Relaxed structures from a DFT study of these cases:
- rutile TiO2 with 1 Ca for Ti and 2 Ta for Ti in 8 formula units; lowest arrangement found, stress-free
- anatase TiO2 with 1 Ca for Ti and 2 Ta for Ti in 8 formula units; lowest arrangement found, stress-free
- α-PbO2-type TiO2 with 1 Ca for Ti and 2 Ta for Ti in 8 formula units; lowest arrangement found, stress-free

They can include metastable forms, forms that only their symmetry keeps from distorting, and reference structures, such as a clean host or a free molecule. Many lattices were held, and may come from another functional. Learned potentials proposed many of the starting structures, and made any amorphous part.

A crystal, started in the rutile structure (CaTa2Ti5O16), loosely relaxed in PBEsol with the lattice free:
{"group": "Cm", "cell": {"a": 13.876, "b": 6.577, "c": 6.735, "beta": 118.48}, "sites": [["Ca", "2a", 0.375, 0, 0.8637], ["O", "2a", 0.1194, 0.5, 0.4098], ["O", "2a", 0.1264, 0.5, 0.813], ["O", "2a", 0.1266, 0, 0.9209], ["O", "2a", 0.127, 0, 0.3133], ["O", "2a", 0.3738, 0.5, 0.6711], ["O", "2a", 0.3746, 0.5, 0.045], ["O", "2a", 0.376, 0, 0.1884], ["O", "2a", 0.3763, 0, 0.5432], ["O", "4b", 0.02, 0.289, 0.0073], ["O", "4b", 0.2297, 0.212, 0.7137], ["O", "4b", 0.2564, 0.3052, 0.2493], ["O", "4b", 0.4943, 0.3057, 0.4842], ["Ta", "2a", 0.1226, 0, 0.6343], ["Ta", "2a", 0.1276, 0.5, 0.1078], ["Ti", "2a", 0.0071, 0, 0.0242], ["Ti", "2a", 0.2522, 0.5, 0.7536], ["Ti", "2a", 0.2615, 0, 0.2686], ["Ti", "2a", 0.3748, 0.5, 0.4019], ["Ti", "2a", 0.4979, 0, 0.4651]]}

A crystal, started in the rutile structure (CaTa2Ti5O16), loosely relaxed in PBEsol with the lattice free:
{"group": "Cm", "cell": {"a": 13.86, "b": 6.582, "c": 6.751, "beta": 118.56}, "sites": [["Ca", "2a", 0.1216, 0.5, 0.1272], ["O", "2a", 0.1247, 0.5, 0.4519], ["O", "2a", 0.1251, 0, 0.9414], ["O", "2a", 0.1272, 0.5, 0.8089], ["O", "2a", 0.1278, 0, 0.3243], ["O", "2a", 0.3724, 0.5, 0.6752], ["O", "2a", 0.3739, 0, 0.1755], ["O", "2a", 0.3747, 0.5, 0.0709], ["O", "2a", 0.3782, 0, 0.5709], ["O", "4b", 0.006, 0.1958, 0.5094], ["O", "4b", 0.2453, 0.1953, 0.7446], ["O", "4b", 0.2692, 0.2953, 0.2756], ["O", "4b", 0.4766, 0.21, 0.9762], ["Ta", "2a", 0.2538, 0, 0.2525], ["Ta", "2a", 0.3837, 0.5, 0.3606], ["Ti", "2a", 0.0081, 0.5, 0.5343], ["Ti", "2a", 0.1353, 0, 0.6129], ["Ti", "2a", 0.2425, 0.5, 0.7266], ["Ti", "2a", 0.3771, 0, 0.8926], ["Ti", "2a", 0.4914, 0.5, 0.9654]]}

A crystal, started in the rutile structure (CaTa2Ti5O16), loosely relaxed in PBEsol with the lattice free:
{"group": "C2", "cell": {"a": 13.894, "b": 6.564, "c": 6.787, "beta": 119.05}, "sites": [["Ca", "2b", 0, 0.3713, 0.5], ["O", "4c", 0.0002, 0.8753, 0.3101], ["O", "4c", 0.0014, 0.3757, 0.1789], ["O", "4c", 0.1196, 0.0676, 0.1193], ["O", "4c", 0.1199, 0.6801, 0.1189], ["O", "4c", 0.147, 0.5786, 0.6457], ["O", "4c", 0.1479, 0.1682, 0.6467], ["O", "4c", 0.2446, 0.3737, 0.0498], ["O", "4c", 0.2495, 0.8738, 0.5533], ["Ta", "4c", 0.1329, 0.8731, 0.6518], ["Ti", "2a", 0, 0.8839, 0], ["Ti", "4c", 0.1162, 0.3827, 0.0995], ["Ti", "4c", 0.2453, 0.8737, 0.276]]}

A crystal, started in the rutile structure (CaTa2Ti5O16), loosely relaxed in PBEsol with the lattice free:
{"group": "Cm", "cell": {"a": 13.885, "b": 6.582, "c": 6.746, "beta": 118.56}, "sites": [["Ca", "2a", 0.3747, 0, 0.8708], ["O", "2a", 0.1232, 0.5, 0.4297], ["O", "2a", 0.1233, 0.5, 0.8211], ["O", "2a", 0.1244, 0, 0.9324], ["O", "2a", 0.1307, 0, 0.3242], ["O", "2a", 0.3682, 0.5, 0.6687], ["O", "2a", 0.3754, 0.5, 0.0658], ["O", "2a", 0.3756, 0, 0.5497], ["O", "2a", 0.376, 0, 0.1958], ["O", "4b", 0.0207, 0.2918, 0.0224], ["O", "4b", 0.2281, 0.2048, 0.7322], ["O", "4b", 0.2533, 0.3025, 0.2485], ["O", "4b", 0.4967, 0.3048, 0.4958], ["Ta", "2a", 0.2442, 0.5, 0.7409], ["Ta", "2a", 0.3729, 0.5, 0.3774], ["Ti", "2a", 0.0162, 0, 0.0428], ["Ti", "2a", 0.1192, 0.5, 0.1005], ["Ti", "2a", 0.1237, 0, 0.6602], ["Ti", "2a", 0.258, 0, 0.2717], ["Ti", "2a", 0.4936, 0, 0.473]]}

A crystal, started in the rutile structure (CaTa2Ti5O16), loosely relaxed in PBEsol with the lattice free:
{"group": "Cm", "cell": {"a": 13.914, "b": 6.557, "c": 6.76, "beta": 118.73}, "sites": [["Ca", "2a", 0.1201, 0, 0.6276], ["O", "2a", 0.121, 0.5, 0.4457], ["O", "2a", 0.1244, 0, 0.3103], ["O", "2a", 0.1245, 0, 0.9525], ["O", "2a", 0.1277, 0.5, 0.8295], ["O", "2a", 0.371, 0, 0.1777], ["O", "2a", 0.372, 0, 0.5749], ["O", "2a", 0.3765, 0.5, 0.6915], ["O", "2a", 0.3784, 0.5, 0.0892], ["O", "4b", 0.0043, 0.3066, 0.0113], ["O", "4b", 0.2434, 0.305, 0.2523], ["O", "4b", 0.2679, 0.2127, 0.776], ["O", "4b", 0.4748, 0.2906, 0.4864], ["Ta", "2a", 0.3744, 0, 0.8606], ["Ta", "2a", 0.4921, 0.5, 0.0102], ["Ti", "2a", 0.1343, 0.5, 0.1129], ["Ti", "2a", 0.237, 0, 0.2356], ["Ti", "2a", 0.2375, 0.5, 0.737], ["Ti", "2a", 0.375, 0.5, 0.3931], ["Ti", "2a", 0.4859, 0, 0.4673]]}

A crystal, started in the rutile structure (CaTa2Ti5O16), relaxed in PBEsol with the lattice free:
{"group": "Cm", "cell": {"a": 13.882, "b": 6.567, "c": 6.758, "beta": 118.66}, "sites": [["Ca", "2a", 0.0038, 0, 0.0089], ["O", "2a", 0.0066, 0.5, 0.2075], ["O", "2a", 0.2436, 0, 0.5507], ["O", "2a", 0.2502, 0, 0.9406], ["O", "2a", 0.252, 0.5, 0.4509], ["O", "2a", 0.252, 0.5, 0.0534], ["O", "2a", 0.4986, 0.5, 0.3252], ["O", "2a", 0.4987, 0.5, 0.68], ["O", "2a", 0.4996, 0, 0.8141], ["O", "4b", 0.1194, 0.3046, 0.6228], ["O", "4b", 0.1494, 0.2072, 0.1458], ["O", "4b", 0.3571, 0.2904, 0.8553], ["O", "4b", 0.3799, 0.1938, 0.3797], ["Ta", "2a", 0.1239, 0.5, 0.1263], ["Ta", "2a", 0.2481, 0.5, 0.7595], ["Ti", "2a", 0.1163, 0, 0.6049], ["Ti", "2a", 0.2547, 0, 0.2159], ["Ti", "2a", 0.3604, 0, 0.8286], ["Ti", "2a", 0.3823, 0.5, 0.4016], ["Ti", "2a", 0.4951, 0, 0.4808]]}

A crystal, started in the rutile structure (CaTa2Ti5O16), relaxed in r2SCAN+rVV10 with the lattice free:
{"group": "Cm", "cell": {"a": 13.905, "b": 6.562, "c": 6.73, "beta": 118.58}, "sites": [["Ca", "2a", 0.0037, 0, 0.0079], ["O", "2a", 0.0057, 0.5, 0.2054], ["O", "2a", 0.2445, 0, 0.5504], ["O", "2a", 0.2494, 0, 0.9408], ["O", "2a", 0.2518, 0.5, 0.4511], ["O", "2a", 0.2519, 0.5, 0.0535], ["O", "2a", 0.4987, 0.5, 0.6793], ["O", "2a", 0.4989, 0.5, 0.3249], ["O", "2a", 0.4997, 0, 0.8124], ["O", "4b", 0.1197, 0.3047, 0.6227], ["O", "4b", 0.1488, 0.2075, 0.1457], ["O", "4b", 0.3572, 0.2904, 0.8562], ["O", "4b", 0.3797, 0.1938, 0.3793], ["Ta", "2a", 0.124, 0.5, 0.1264], ["Ta", "2a", 0.2485, 0.5, 0.7578], ["Ti", "2a", 0.1169, 0, 0.607], ["Ti", "2a", 0.2542, 0, 0.2192], ["Ti", "2a", 0.3608, 0, 0.831], ["Ti", "2a", 0.3828, 0.5, 0.3986], ["Ti", "2a", 0.4952, 0, 0.4826]]}

A crystal, started in the rutile structure (CaTa2Ti5O16), relaxed in LDA with the lattice free:
{"group": "Cm", "cell": {"a": 13.774, "b": 6.523, "c": 6.668, "beta": 118.7}, "sites": [["Ca", "2a", 0.004, 0, 0.0077], ["O", "2a", 0.0043, 0.5, 0.2037], ["O", "2a", 0.2442, 0, 0.5486], ["O", "2a", 0.2496, 0, 0.9399], ["O", "2a", 0.2518, 0.5, 0.4514], ["O", "2a", 0.2528, 0.5, 0.0556], ["O", "2a", 0.4983, 0.5, 0.3231], ["O", "2a", 0.4994, 0.5, 0.6802], ["O", "2a", 0.4995, 0, 0.8094], ["O", "4b", 0.1193, 0.3042, 0.6221], ["O", "4b", 0.149, 0.2072, 0.1456], ["O", "4b", 0.358, 0.29, 0.8568], ["O", "4b", 0.3795, 0.1944, 0.3799], ["Ta", "2a", 0.1232, 0.5, 0.1269], ["Ta", "2a", 0.2484, 0.5, 0.7575], ["Ti", "2a", 0.1173, 0, 0.6084], ["Ti", "2a", 0.2546, 0, 0.2211], ["Ti", "2a", 0.3611, 0, 0.832], ["Ti", "2a", 0.3825, 0.5, 0.3963], ["Ti", "2a", 0.4949, 0, 0.4855]]}

A crystal, started in the columbite structure (CaTa2Ti5O16), loosely relaxed in PBEsol with the lattice free:
{"group": "C2", "cell": {"a": 9.35, "b": 11.262, "c": 4.998, "beta": 91.1}, "sites": [["Ca", "2b", 0, 0.0971, 0.5], ["O", "4c", 0.1112, 0.4407, 0.3277], ["O", "4c", 0.1114, 0.5563, 0.8314], ["O", "4c", 0.1181, 0.9287, 0.3321], ["O", "4c", 0.1253, 0.0545, 0.8782], ["O", "4c", 0.1295, 0.8107, 0.8263], ["O", "4c", 0.132, 0.3069, 0.8175], ["O", "4c", 0.1357, 0.6887, 0.3332], ["O", "4c", 0.1575, 0.2051, 0.3056], ["Ta", "2a", 0, 0.916, 0], ["Ta", "2b", 0, 0.5872, 0.5], ["Ti", "2a", 0, 0.4018, 0], ["Ti", "4c", 0.2475, 0.3358, 0.4905], ["Ti", "4c", 0.2495, 0.664, 0.9955]]}

A crystal, started in the columbite structure (1 Ca, 16 O, 2 Ta and 5 Ti atoms), loosely relaxed in PBEsol with the lattice free:
24
Lattice="0.0341 0.004 4.9893 4.6608 5.6217 0.0361 -4.7133 5.6652 -0.0272" pbc="T T T"
O -1.272 7.807 0.312
O -1.21 2.146 0.403
O -1.03 5.032 0.403
O 3.486 5.015 0.659
Ta 0.055 0.92 1.2
Ti -2.261 3.881 1.236
Ti -0.132 6.681 1.241
Ti 2.238 3.841 1.288
O -3.495 5.053 1.848
O 1.213 2.136 2.102
O 1.023 4.995 2.142
O 1.206 7.816 2.181
O -1.523 8.991 2.755
O -1.256 3.525 2.919
O -1.079 6.332 2.853
O 3.609 6.395 2.932
Ti -2.301 7.53 3.65
Ca -0.021 10.166 3.744
Ti 0.055 4.636 3.753
Ta 2.307 7.498 3.777
O -3.582 6.464 4.541
O 1.261 3.539 4.589
O 1.056 6.301 4.62
O 1.489 9.004 4.757

A crystal, started in the columbite structure (1 Ca, 16 O, 2 Ta and 5 Ti atoms), loosely relaxed in PBEsol with the lattice free:
24
Lattice="-0.0422 0.0082 4.9873 4.723 5.6811 -0.0297 -4.6411 5.6133 0.0483" pbc="T T T"
O -0.833 5.147 0.309
O -1.236 2.024 0.407
O 3.634 4.962 0.382
O -1.228 7.809 0.412
Ti 2.469 3.843 1.23
Ca -2.367 3.924 1.241
Ti 0.005 6.661 1.23
Ti 0.065 1.008 1.329
O 1.287 2.173 2.139
O 1.133 4.968 2.059
O 1.269 7.689 2.071
O -3.807 5.141 2.263
O -1.049 6.291 2.856
O 3.579 6.39 2.864
O -1.249 9.133 2.894
O -1.175 3.43 3.095
Ta 0.083 4.672 3.725
Ti -0.045 10.319 3.723
Ti -2.361 7.391 3.799
Ta 2.352 7.557 3.753
O 1.193 9.111 4.323
O 1.327 3.471 4.576
O 1.133 6.328 4.575
O -3.554 6.305 4.712

A crystal, started in the columbite structure (1 Ca, 16 O, 2 Ta and 5 Ti atoms), loosely relaxed in PBEsol with the lattice free:
24
Lattice="0.0189 0.0006 4.9889 4.6735 5.6407 0.0182 -4.6733 5.6406 -0.0168" pbc="T T T"
O -1.227 2.158 0.326
O 3.656 4.991 0.39
O -1.216 7.754 0.418
O -1.212 5.04 0.654
Ti 0.061 1.047 1.231
Ti -2.383 3.84 1.241
Ta 2.407 3.806 1.264
Ti -0.06 6.569 1.285
O 1.161 5.03 1.904
O 1.267 2.162 2.142
O -3.654 5.004 2.086
O 1.182 7.731 2.095
O -1.478 3.342 2.754
O 3.629 6.285 2.872
O -1.103 6.445 2.89
O -1.213 9.149 2.927
Ta 2.319 7.45 3.692
Ti 0.069 10.29 3.72
Ca -0.037 4.58 3.775
Ti -2.301 7.435 3.819
O 1.282 9.144 4.55
O -3.6 6.287 4.6
O 1.07 6.409 4.641
O 1.482 3.319 4.677

A crystal, started in the columbite structure (1 Ca, 16 O, 2 Ta and 5 Ti atoms), loosely relaxed in PBEsol with the lattice free:
24
Lattice="0.0464 -0.0044 5.0036 4.6846 5.6286 0.038 -4.6562 5.605 -0.0478" pbc="T T T"
O -1.471 2.325 0.21
O -1.076 4.966 0.328
O 3.578 4.836 0.418
O -1.226 7.748 0.437
Ti -2.443 3.779 1.084
Ti 0.118 6.621 1.21
Ca -0.041 1.081 1.261
Ti 2.464 3.825 1.362
O 1.294 7.737 2.032
O -3.567 4.817 2.086
O 1.094 4.986 2.109
O 1.458 2.332 2.249
O -1.224 3.437 2.785
O -0.964 6.231 2.878
O -1.15 9.104 2.907
O 3.518 6.221 3.176
Ta 0.022 4.53 3.734
Ta -2.219 7.439 3.739
Ti 0.058 10.319 3.714
Ti 2.368 7.46 3.752
O -3.454 6.202 4.366
O 1.063 6.248 4.59
O 1.229 9.144 4.587
O 1.316 3.44 4.687

A crystal, started in the columbite structure (CaTa2Ti5O16), relaxed in PBEsol with the lattice free:
{"group": "C2", "cell": {"a": 9.349, "b": 11.236, "c": 4.996, "beta": 91.29}, "sites": [["Ca", "2a", 0, 0.3986, 0], ["O", "4c", 0.1075, 0.9453, 0.3311], ["O", "4c", 0.1157, 0.0593, 0.8265], ["O", "4c", 0.1168, 0.5701, 0.834], ["O", "4c", 0.1269, 0.4459, 0.3754], ["O", "4c", 0.1278, 0.6904, 0.3313], ["O", "4c", 0.1335, 0.1944, 0.3102], ["O", "4c", 0.1339, 0.8122, 0.8381], ["O", "4c", 0.1583, 0.2948, 0.7953], ["Ta", "2b", 0, 0.0954, 0.5], ["Ta", "2b", 0, 0.5804, 0.5], ["Ti", "2a", 0, 0.9084, 0], ["Ti", "4c", 0.2422, 0.8388, 0.4991], ["Ti", "4c", 0.2456, 0.6669, 0.0165]]}

A crystal, started in the columbite structure (CaTa2Ti5O16), loosely relaxed in r2SCAN+rVV10 with the lattice free:
{"group": "C2", "cell": {"a": 9.345, "b": 11.214, "c": 4.999, "beta": 91.42}, "sites": [["Ca", "2a", 0, 0.3964, 0], ["O", "4c", 0.1077, 0.9462, 0.3311], ["O", "4c", 0.116, 0.0589, 0.825], ["O", "4c", 0.1173, 0.5687, 0.8339], ["O", "4c", 0.1265, 0.6911, 0.3317], ["O", "4c", 0.1274, 0.4466, 0.3733], ["O", "4c", 0.1331, 0.1952, 0.3067], ["O", "4c", 0.134, 0.8119, 0.8395], ["O", "4c", 0.1573, 0.2935, 0.7902], ["Ta", "2b", 0, 0.0971, 0.5], ["Ta", "2b", 0, 0.5801, 0.5], ["Ti", "2a", 0, 0.9091, 0], ["Ti", "4c", 0.2419, 0.8394, 0.5001], ["Ti", "4c", 0.2446, 0.6666, 0.017]]}

A crystal, started in the columbite structure (CaTa2Ti5O16), loosely relaxed in LDA with the lattice free:
{"group": "C2", "cell": {"a": 9.255, "b": 10.839, "c": 4.95, "beta": 94.14}, "sites": [["Ca", "2a", 0, 0.3752, 0], ["O", "4c", 0.1093, 0.9539, 0.3409], ["O", "4c", 0.1126, 0.0555, 0.825], ["O", "4c", 0.1179, 0.559, 0.8438], ["O", "4c", 0.1214, 0.7007, 0.3373], ["O", "4c", 0.1285, 0.4522, 0.3613], ["O", "4c", 0.1299, 0.2717, 0.7123], ["O", "4c", 0.139, 0.2004, 0.2574], ["O", "4c", 0.1433, 0.8155, 0.862], ["Ta", "2b", 0, 0.1242, 0.5], ["Ta", "2b", 0, 0.578, 0.5], ["Ti", "2a", 0, 0.9185, 0], ["Ti", "4c", 0.2352, 0.8392, 0.5245], ["Ti", "4c", 0.2416, 0.6633, 0.0323]]}
